Relaxed structures from a DFT study of these cases:
- solid Ni(C7H14NS2)2 (C7H14NS2 has SMILES CCCCN(CC)C(=S)[S-]); molecular crystal, 2 formula units per primitive cell
- gaseous Ni(C7H14NS2)2 (C7H14NS2 has SMILES CCCCN(CC)C(=S)[S-]); 2 formula units per primitive cell

They can include metastable forms, forms that only their symmetry keeps from distorting, and reference structures, such as a clean host or a free molecule. Many lattices were held, and may come from another functional.

The crystal (Ni(C7H14NS2)2), relaxed in rev-vdW-DF2 with the lattice free:
{"group": "P2_1/c", "cell": {"a": 8.323, "b": 8.34, "c": 15.307, "beta": 118.63}, "sites": [["C", "4e", 0.09, 0.1781, 0.6849], ["C", "4e", 0.139, 0.1132, 0.9276], ["C", "4e", 0.1989, 0.022, 0.7118], ["C", "4e", 0.2378, 0.5232, 0.5004], ["C", "4e", 0.3828, 0.0369, 0.1024], ["C", "4e", 0.4233, 0.0297, 0.6521], ["C", "4e", 0.4752, 0.6019, 0.6745], ["H", "4e", 0.0292, 0.0676, 0.8562], ["H", "4e", 0.0439, 0.6589, 0.8188], ["H", "4e", 0.0661, 0.221, 0.6116], ["H", "4e", 0.0765, 0.1972, 0.9583], ["H", "4e", 0.131, 0.5684, 0.1527], ["H", "4e", 0.1377, 0.5974, 0.5102], ["H", "4e", 0.1624, 0.2278, 0.2406], ["H", "4e", 0.2127, 0.5295, 0.2814], ["H", "4e", 0.2347, 0.1848, 0.9126], ["H", "4e", 0.3025, 0.6049, 0.4693], ["H", "4e", 0.3188, 0.1171, 0.1344], ["H", "4e", 0.3728, 0.6727, 0.684], ["H", "4e", 0.4574, 0.1841, 0.8544], ["H", "4e", 0.4864, 0.1095, 0.0946], ["N", "4e", 0.3853, 0.0474, 0.7266], ["Ni", "2d", 0.5, 0, 0.5], ["S", "4e", 0.2705, 0.526, 0.0327], ["S", "4e", 0.3653, 0.5595, 0.8404]]}

A free molecule (14 C, 28 H, 2 N, 1 Ni and 4 S atoms), relaxed in rev-vdW-DF2:
49
pbc="F F F"
H -1.539 3.542 5.156
H -3.051 3.072 4.341
H -1.577 3.378 3.38
H 1.539 -3.542 -5.156
H 3.051 -3.072 -4.341
H 1.577 -3.378 -3.38
H -5.751 -3.693 5.138
H -4.289 -3.223 6.034
H -4.144 -3.979 4.432
H 5.751 3.693 -5.138
H 4.289 3.223 -6.034
H 4.144 3.979 -4.432
H -0.454 1.391 4.43
H -1.906 1.063 5.401
H 0.454 -1.391 -4.43
H 1.906 -1.063 -5.401
H -3.909 0.021 2.56
H -4.02 0.794 4.158
H 3.909 -0.021 -2.56
H 4.02 -0.794 -4.158
H -5.255 -1.966 3.383
H -5.404 -1.211 4.974
H 5.255 1.966 -3.383
H 5.404 1.211 -4.974
H -2.753 -1.952 3.589
H -2.888 -1.21 5.196
H 2.753 1.952 -3.589
H 2.888 1.21 -5.196
S 0.173 1.057 1.921
S -1.941 -0.483 0.912
S -0.173 -1.057 -1.921
S 1.941 0.483 -0.912
C -1.398 0.451 2.245
C 1.398 -0.451 -2.245
N -2.096 0.671 3.366
N 2.096 -0.671 -3.366
C -1.957 2.958 4.322
C 1.957 -2.958 -4.322
C -4.741 -3.273 5.031
C 4.741 3.273 -5.031
C -1.549 1.492 4.45
C 1.549 -1.492 -4.45
C -3.428 0.09 3.548
C 3.428 -0.09 -3.548
C -4.774 -1.894 4.374
C 4.774 1.894 -4.374
C -3.381 -1.288 4.209
C 3.381 1.288 -4.209
Ni 0 0 0

A free molecule (14 C, 28 H, 2 N, 1 Ni and 4 S atoms), relaxed in rev-vdW-DF2:
49
pbc="F F F"
H 2.957 -5.432 3.241
H 2.452 -4.155 4.375
H 3.185 -3.717 2.806
H 4.174 1.944 -3.261
H 4.302 2.267 -5.011
H 3.8 3.568 -3.903
H -4.669 -3.004 5.701
H -4.185 -4.337 4.628
H -4.532 -2.731 3.949
H -3.078 6.109 -4.066
H -2.578 4.867 -5.236
H -3.289 4.386 -3.679
H 1.214 -4.685 1.587
H 0.46 -5.137 3.132
H 2.203 0.981 -4.486
H 1.808 2.585 -5.144
H -0.234 -1.715 4.116
H 0.141 -3.325 4.772
H 0.755 3.945 -1.951
H 1.49 4.398 -3.506
H -2.537 -1.782 5.178
H -2.19 -3.376 5.857
H -1.291 5.353 -2.469
H -0.581 5.834 -4.015
H -2.177 -2.675 2.857
H -1.838 -4.282 3.528
H -1.197 2.939 -3.16
H -0.494 3.412 -4.719
S -0.04 -0.622 1.747
S 1.553 -2.432 0.317
S 1.953 -0.138 -2.142
S 0.362 1.674 -0.714
C 0.647 -2.194 1.754
C 1.282 1.441 -2.142
N 0.5 -3.096 2.733
N 1.452 2.353 -3.108
C 2.515 -4.427 3.31
C 3.722 2.489 -4.103
C -4.081 -3.255 4.806
C -2.62 5.114 -4.163
C 1.137 -4.413 2.651
C 2.268 2.062 -4.289
C -0.309 -2.796 3.915
C 0.82 3.671 -3.016
C -2.613 -2.864 4.973
C -1.227 5.075 -3.536
C -1.774 -3.199 3.74
C -0.569 3.7 -3.655
Ni 0.952 -0.381 -0.2
